Relaxed surfaces of Ca3Dy2O6 (C2/m)

Miller indices refer to the conventional cell with roughly a = 5.8 Å, b = 10.1 Å, c = 5.9 Å, beta = 109.5°. A slab's termination, or an adsorbate's site, needn't be the most stable one. Unless it was free, the lattice is the bulk crystal's, which may come from another functional.

A (10-1) slab (15 Ca, 10 Dy and 30 O atoms), relaxed in r2SCAN:
55
Lattice="6.803 0 0 0 10.299 0 0 0 25.0303" pbc="T T F"
O 1.784 0 7.579
Ca 3.294 5.149 7.673
Ca 0.047 1.789 7.806
Ca 0.047 8.51 7.806
O 5.053 0 7.856
O 1.873 3.209 7.894
O 4.937 3.176 7.913
O 1.873 7.09 7.894
O 4.937 7.123 7.913
Dy 3.352 1.648 7.962
Dy 3.352 8.651 7.962
O 3.486 5.149 9.919
Ca 5.237 0 10.124
O 3.552 1.86 10.136
Dy 5.11 3.508 10.12
Dy 5.11 6.791 10.12
O 3.552 8.439 10.136
O 6.697 1.917 10.184
Ca 1.714 3.483 10.177
Ca 1.714 6.816 10.177
O 6.697 8.382 10.184
O 6.725 5.149 10.294
O 5.224 0 12.358
Dy 0.021 1.671 12.515
Ca 3.423 1.674 12.515
O 5.247 3.239 12.466
Ca 0.021 5.149 12.515
O 5.247 7.06 12.466
Dy 0.021 8.628 12.515
Ca 3.423 8.625 12.515
O 1.599 3.239 12.564
O 1.599 7.06 12.564
O 1.621 0 12.672
O 0.121 5.149 14.737
O 0.148 1.917 14.847
O 0.148 8.382 14.847
Ca 1.608 0 14.906
O 3.294 1.86 14.894
Dy 1.736 3.508 14.91
Ca 5.132 3.483 14.854
Dy 1.736 6.791 14.91
Ca 5.132 6.816 14.854
O 3.294 8.439 14.894
O 3.359 5.149 15.112
Dy 3.494 1.648 17.068
O 1.908 3.176 17.117
O 4.973 3.209 17.136
O 1.908 7.123 17.117
O 4.973 7.09 17.136
Dy 3.494 8.651 17.068
O 1.792 0 17.174
Ca 6.799 1.789 17.224
Ca 6.799 8.51 17.224
Ca 3.551 5.149 17.357
O 5.061 0 17.451

A (131) slab (15 Ca, 10 Dy and 30 O atoms), relaxed in r2SCAN:
55
Lattice="7.6157 0 0 2.8901 8.9751 0 0 0 25.4695" pbc="T T F"
O 6.38 7.7 7.602
Ca 4.153 1.185 7.906
Dy 7.409 2.664 7.923
O 5.259 3.301 7.913
Ca 8.629 7.014 7.908
O 6.501 0.417 8.031
O 1.861 1.718 8.041
Dy 5.58 5.591 7.963
Ca 4.198 8.56 7.974
O 7.698 4.891 8.056
O 3.484 6.453 8.077
O 7.26 2.553 10.048
O 5.539 5.504 10.187
Dy 6.44 0.355 10.289
O 4.302 1.215 10.336
Ca 1.916 1.851 10.338
Ca 4.909 3.357 10.287
Dy 3.367 6.328 10.285
O 8.869 7.07 10.259
Ca 7.913 4.871 10.365
O 3.821 8.616 10.382
O 2.57 4.167 10.586
O 3.354 6.302 12.538
O 6.391 0.267 12.631
Dy 4.233 1.109 12.669
O 2.119 1.832 12.728
O 4.667 3.404 12.741
Ca 5.636 5.61 12.741
Ca 8.646 7.106 12.735
Ca 4.041 8.601 12.729
Dy 2.554 4.127 12.801
O 8.011 4.969 12.839
O 6.323 7.909 12.931
O 4.217 1.069 14.884
Ca 6.489 0.365 15.104
Ca 4.871 3.385 15.131
O 2.485 4.021 15.134
O 5.856 5.595 15.088
Ca 1.877 1.879 15.183
Dy 7.962 4.881 15.181
O 8.423 7.141 15.211
Dy 6.31 7.883 15.185
O 4.137 8.707 15.283
O 7.143 2.683 15.421
O 6.705 0.345 17.413
O 4.925 3.518 17.429
O 7.902 4.819 17.438
O 6.192 7.758 17.393
Dy 6.993 2.572 17.546
Ca 5.479 5.651 17.496
Dy 4.097 8.621 17.506
O 1.528 1.935 17.556
Ca 2.633 4.051 17.564
Ca 8.663 7.197 17.562
O 3.297 6.511 17.868
